Relaxed surfaces of ThHf5N8 (P4332)

Miller indices refer to the conventional cell with roughly a = 9.2 Å. A slab's termination, or an adsorbate's site, needn't be the most stable one. Unless it was free, the lattice is the bulk crystal's, which may come from another functional.

A (100) slab (40 Hf, 64 N and 8 Th atoms), relaxed in r2SCAN:
112
Lattice="9.2376 0 0 0 9.2376 0 0 0 34.0811" pbc="T T F"
Th 8.109 3.421 8.731
N 1.611 3.519 8.806
Hf 3.807 3.89 8.826
N 5.775 3.233 9.006
N 1.546 7.71 9.046
N 5.708 8.143 8.993
N 3.573 1.011 9.136
Hf 1.177 5.725 9.088
N 8.306 5.7 9.071
N 3.523 5.807 9.076
Hf 3.591 8.069 9.146
Hf 5.755 0.98 9.222
N 7.84 1.28 9.228
Hf 6.915 6.906 10.072
Hf 2.198 2.074 10.172
N 3.603 3.547 10.966
N 7.99 3.396 11.184
N 1.291 5.625 11.17
N 3.54 7.933 11.235
Th 1.049 8.028 11.238
N 5.821 1.236 11.276
Hf 8.011 1.197 11.256
Hf 5.831 3.449 11.256
N 5.706 5.61 11.284
Hf 3.527 5.77 11.264
N 0.91 1.12 11.463
N 7.928 8.163 11.461
Hf 4.642 0.017 12.44
Hf 9.228 4.593 12.403
N 5.645 3.38 13.434
N 3.394 5.667 13.406
N 3.32 1.28 13.472
Hf 3.385 3.43 13.511
N 8.122 1.122 13.569
Hf 1.019 1.195 13.585
N 1.234 3.399 13.588
Th 5.777 5.761 13.647
Hf 8.003 8.217 13.615
N 8.183 5.94 13.669
N 1.088 8.26 13.694
N 5.856 8.186 13.783
Hf 6.912 2.298 14.74
Hf 2.305 6.917 14.728
N 3.413 3.52 15.632
N 1.055 1.329 15.832
Hf 1.106 3.531 15.761
N 8.181 3.617 15.787
N 8.029 8.029 15.836
Th 3.42 1.104 15.898
N 1.113 5.7 15.926
Hf 8.208 5.915 15.863
N 5.976 5.824 16.035
N 3.668 7.964 15.951
Hf 5.881 8.108 16.008
N 5.854 1.06 16.095
Hf 9.219 0.006 17.041
Hf 4.6 4.613 17.04
N 1.235 3.559 17.986
N 1.358 8.033 18.046
Hf 1.262 5.748 18.073
N 8.286 5.893 18.13
N 5.674 3.29 18.249
Th 8.039 3.515 18.183
N 3.41 5.827 18.245
Hf 3.589 7.942 18.218
N 5.732 8.156 18.155
N 3.562 1.002 18.294
Hf 5.724 1.088 18.32
N 8.032 1.099 18.45
Hf 2.293 2.321 19.341
Hf 6.924 6.939 19.354
N 1.237 5.671 20.298
N 5.707 5.596 20.387
N 3.564 7.917 20.412
Th 1.158 8.095 20.434
N 5.852 1.22 20.493
Hf 5.637 3.424 20.496
N 3.504 3.497 20.512
Hf 3.384 5.639 20.466
N 1.026 1.239 20.647
Hf 8.004 1.189 20.57
N 7.939 3.339 20.609
N 8.013 8.19 20.675
Hf 0.023 4.601 21.642
Hf 4.609 0.026 21.678
N 5.528 3.499 22.619
N 3.309 5.693 22.62
Hf 1.213 1.17 22.825
N 1.202 3.382 22.805
Hf 3.392 3.422 22.825
Th 5.668 5.829 22.843
N 8.159 5.923 22.846
Hf 8.145 8.087 22.817
N 1.087 8.247 22.797
N 3.371 1.222 22.898
N 5.91 8.232 22.911
N 8.222 1.071 23.115
Hf 6.817 2.544 23.909
Hf 2.296 6.95 24.009
N 3.221 3.339 24.853
Hf 1.136 3.639 24.859
N 8.192 3.608 24.945
Hf 8.209 5.787 24.935
N 6.164 6.147 25.035
N 8.142 8.049 25.005
Hf 5.796 8.132 24.993
N 3.687 8.157 25.01
N 1.156 1.386 25.075
N 1.089 5.714 25.088
Hf 8.425 0.728 25.255
N 6.23 1.1 25.275
Th 3.49 1.197 25.35

A (100) slab (40 Hf, 64 N and 8 Th atoms), relaxed in r2SCAN with the first 56 atoms held:
112
Lattice="9.2376 0 0 0 9.2376 0 0 0 33.1186" pbc="T T F"
N 1.238 5.682 12.429
N 5.831 1.213 12.542
N 5.69 5.603 12.508
Hf 3.464 5.683 12.51
N 3.555 7.912 12.516
Hf 5.683 3.374 12.6
Th 1.155 8.083 12.6
N 0.984 1.246 12.683
Hf 7.993 1.155 12.69
N 7.912 3.381 12.691
N 3.522 3.522 12.658
N 7.992 8.166 12.771
Hf 4.626 0.007 13.747
Hf 0.007 4.612 13.762
N 3.373 5.69 14.738
N 3.293 1.238 14.818
N 5.603 3.373 14.826
Hf 3.374 3.464 14.819
N 8.141 1.097 14.851
Hf 1.064 1.245 14.909
Th 5.774 5.774 14.909
N 1.213 3.406 14.967
N 8.174 5.944 14.993
Hf 8.083 8.173 14.999
N 1.071 8.254 15.001
N 5.857 8.174 15.08
Hf 6.935 2.302 16.057
Hf 2.302 6.921 16.071
N 3.381 3.555 17.048
N 1.063 1.326 17.135
Hf 1.155 3.554 17.128
N 8.166 3.635 17.127
Th 3.464 1.155 17.219
Hf 8.173 5.864 17.219
N 8.025 8.025 17.161
N 1.097 5.716 17.277
N 5.944 5.857 17.31
N 3.635 7.992 17.302
Hf 5.864 8.083 17.309
N 5.865 1.071 17.39
Hf 4.612 4.626 18.38
Hf 9.231 9.231 18.366
N 1.246 3.548 19.357
Hf 1.245 5.774 19.438
N 8.254 5.865 19.445
N 1.326 7.999 19.437
Th 8.083 3.464 19.528
Hf 3.554 7.993 19.528
N 5.716 8.141 19.47
N 3.548 0.984 19.619
Hf 5.774 1.064 19.618
N 5.682 3.293 19.611
N 3.406 5.831 19.586
N 7.999 1.063 19.699
Hf 2.317 2.317 20.69
Hf 6.921 6.935 20.676
N 0.214 4.741 7.265
Th 3.571 0.98 7.627
N 3.509 3.377 7.985
N 8.027 8.06 8.013
N 1.169 1.325 8.075
N 5.71 0.858 8.248
Hf 1.557 3.314 8.217
N 0.889 5.406 8.17
N 6.065 5.754 8.242
Hf 8.048 6.119 8.22
N 3.785 8.062 8.153
Hf 5.839 8.023 8.288
Hf 0.009 0.016 9.14
Hf 4.652 4.609 9.171
N 1.281 7.934 10.225
Hf 3.46 8.028 10.178
N 3.508 0.985 10.274
Hf 5.659 1.102 10.289
Th 8.058 3.43 10.254
N 1.224 3.525 10.264
Hf 1.252 5.757 10.275
N 8.261 5.825 10.32
N 5.693 8.133 10.329
N 5.748 3.304 10.43
N 3.377 5.806 10.366
N 8.019 1.145 10.487
Hf 2.353 2.258 11.452
Hf 6.901 6.937 11.471
N 1.268 5.569 21.603
Hf 3.42 5.71 21.746
N 3.424 7.842 21.691
Hf 5.717 3.51 21.81
Th 1.084 8.002 21.796
N 1.015 1.213 21.94
Hf 8.055 1.187 21.85
N 7.88 3.352 21.887
N 3.539 3.523 21.885
N 5.721 5.691 21.983
N 7.937 8.177 22.004
N 5.831 1.273 22.122
Hf 0.033 4.522 22.932
Hf 4.38 9.149 22.965
Hf 3.331 3.418 23.921
Hf 1.144 1.293 24.005
N 8.183 1.139 24.105
N 3.354 1.306 24.059
N 1.257 3.434 24.138
N 5.542 3.549 24.096
N 3.414 5.683 24.086
Hf 8.035 8.174 24.077
Hf 6.218 1.536 24.249
N 8.646 6.079 24.199
Th 5.695 5.859 24.294
N 1.026 8.388 24.295
N 5.906 8.505 24.299
Hf 1.499 6.487 24.731

A (110) slab (40 Hf, 64 N and 8 Th atoms), relaxed in r2SCAN:
112
Lattice="9.2376 0 0 0 13.064 0 0 0 28.8479" pbc="T T F"
N 2.965 3.602 8.071
N 3.963 12.728 8.071
Hf 0.92 3.645 8.293
Hf 6.008 12.685 8.293
N 8.374 4.731 8.503
N 7.792 11.599 8.503
Th 3.464 1.633 9.087
N 6.146 1.347 9.316
N 0.783 1.919 9.316
N 1.396 7.94 9.313
N 5.533 8.39 9.313
Hf 7.169 3.372 9.622
Hf 0.1 6.283 9.6
Hf 6.828 10.047 9.6
Hf 8.997 12.958 9.622
Hf 3.544 4.731 9.716
Hf 3.464 8.165 9.682
Hf 3.385 11.599 9.716
N 5.616 4.587 9.813
N 1.312 11.743 9.813
N 1.42 4.844 9.912
N 5.508 11.486 9.912
Th 6.041 6.62 10.812
Th 0.887 9.71 10.812
N 3.582 6.585 10.954
N 3.347 9.745 10.954
N 3.544 0.05 11.087
N 3.384 3.216 11.087
Hf 5.684 0.017 11.372
Hf 1.244 3.249 11.372
N 8.248 3.39 11.39
N 8.322 6.571 11.374
N 7.844 9.759 11.374
N 7.918 12.94 11.39
Hf 2.284 6.51 12.683
Hf 4.644 9.82 12.683
N 5.713 1.572 12.773
N 1.216 1.694 12.773
Hf 4.645 3.316 12.764
N 6.005 4.954 12.825
N 0.923 11.376 12.825
Hf 2.283 13.014 12.764
N 1.149 4.758 12.871
Hf 8.213 4.971 12.866
N 5.851 8.085 12.878
N 1.077 8.245 12.878
Hf 7.953 11.359 12.866
N 5.779 11.572 12.871
Th 8.083 1.633 12.995
Hf 8.083 8.165 13.03
Hf 5.787 6.408 14.242
Hf 1.142 9.922 14.242
N 3.596 6.35 14.287
N 3.332 9.98 14.287
N 8.021 6.548 14.372
N 8.145 9.782 14.372
N 3.526 0.016 14.476
N 3.402 3.25 14.476
Hf 1.168 3.39 14.605
N 8.215 3.448 14.56
Hf 5.76 12.94 14.605
N 7.951 12.882 14.56
Hf 3.464 1.633 15.817
Th 3.464 8.165 15.853
N 5.696 1.553 15.969
N 1.232 1.713 15.969
N 1.387 4.844 16.023
Hf 3.594 4.827 15.981
N 5.768 5.04 15.977
N 1.16 11.29 15.977
Hf 3.334 11.503 15.981
N 5.542 11.486 16.023
Hf 0.026 6.482 16.084
N 5.834 8.104 16.075
N 1.094 8.226 16.075
Hf 6.902 9.848 16.084
Hf 6.903 3.288 16.165
Hf 0.026 13.042 16.165
N 3.225 0.039 17.474
N 3.703 3.227 17.474
N 3.63 6.408 17.457
Hf 5.863 6.549 17.475
Hf 1.065 9.781 17.475
N 3.299 9.922 17.457
N 8.003 6.582 17.761
N 8.163 9.748 17.761
N 7.965 0.053 17.894
N 8.2 3.213 17.894
Th 5.506 0.088 18.036
Th 1.422 3.178 18.036
N 6.039 4.954 18.935
N 0.889 11.376 18.935
N 0.997 5.211 19.035
N 5.931 11.119 19.035
Hf 8.162 5.067 19.132
Hf 8.003 11.263 19.132
Hf 8.083 1.633 19.166
Hf 4.719 3.515 19.248
Hf 2.55 6.426 19.226
Hf 4.378 9.904 19.226
Hf 2.209 12.815 19.248
N 0.914 1.408 19.534
N 6.014 1.858 19.534
N 5.401 7.879 19.532
N 1.527 8.451 19.532
Th 8.083 8.165 19.761
N 3.755 5.067 20.345
N 3.173 11.263 20.345
Hf 5.539 6.153 20.555
Hf 1.389 10.177 20.555
N 7.584 6.196 20.777
N 8.582 10.134 20.777
